Relaxed structures: Fe2CoGe

Superlattices of Fe2CoGe and Fe2CoSi were built with (110) interfaces. Each has n planes of Ge and then n of Si, and n was varied. Each stands free: its atoms and lattice relaxed, so the two kinds of layer share one in-plane lattice. The two pure crystals are given unstrained, in the same structure.

Fe2CoGe (F-43m), spin-polarized, relaxed in WC (GPAW):
{"group": "F-43m", "cell": {"a": 5.658}, "sites": [["Co", "4b", 0, 0, 0.5], ["Fe", "4a", 0, 0, 0], ["Fe", "4c", 0.25, 0.25, 0.25], ["Ge", "4d", 0.25, 0.25, 0.75]]}

Fe4Co2SiGe (P-4m2), 1 + 1 superlattice, spin-polarized, relaxed in PBEsol (VASP):
{"group": "P-4m2", "cell": {"a": 3.942, "c": 5.599}, "sites": [["Co", "2g", 0, 0.5, 0.7553], ["Fe", "1a", 0, 0, 0], ["Fe", "1c", 0.5, 0.5, 0.5], ["Fe", "2g", 0, 0.5, 0.2449], ["Ge", "1d", 0, 0, 0.5], ["Si", "1b", 0.5, 0.5, 0]]}

Fe4Co2SiGe (P-4m2), 1 + 1 superlattice, spin-polarized, relaxed in WC (GPAW):
{"group": "P-4m2", "cell": {"a": 3.961, "c": 5.624}, "sites": [["Co", "2g", 0, 0.5, 0.7554], ["Fe", "1a", 0, 0, 0], ["Fe", "1c", 0.5, 0.5, 0.5], ["Fe", "2g", 0, 0.5, 0.245], ["Ge", "1d", 0, 0, 0.5], ["Si", "1b", 0.5, 0.5, 0]]}

Fe4Co2SiGe (Pmn21), 2 + 2 superlattice, spin-polarized, relaxed in PBEsol (VASP):
{"group": "Pmn2_1", "cell": {"a": 3.948, "b": 7.9, "c": 5.58}, "sites": [["Co", "2a", 0, 0.3711, 0.5027], ["Co", "2a", 0, 0.8782, 0.4977], ["Fe", "2a", 0, 0.1232, 0.2498], ["Fe", "2a", 0, 0.3713, 0.9974], ["Fe", "2a", 0, 0.6267, 0.2501], ["Fe", "2a", 0, 0.878, 0.0023], ["Ge", "2a", 0, 0.6254, 0.75], ["Si", "2a", 0, 0.1239, 0.75]]}

Fe2CoSi (F-43m), spin-polarized, relaxed in r2SCAN (VASP):
{"group": "F-43m", "cell": {"a": 5.567}, "sites": [["Co", "4b", 0, 0, 0.5], ["Fe", "4a", 0, 0, 0], ["Fe", "4c", 0.25, 0.25, 0.25], ["Si", "4d", 0.25, 0.25, 0.75]]}
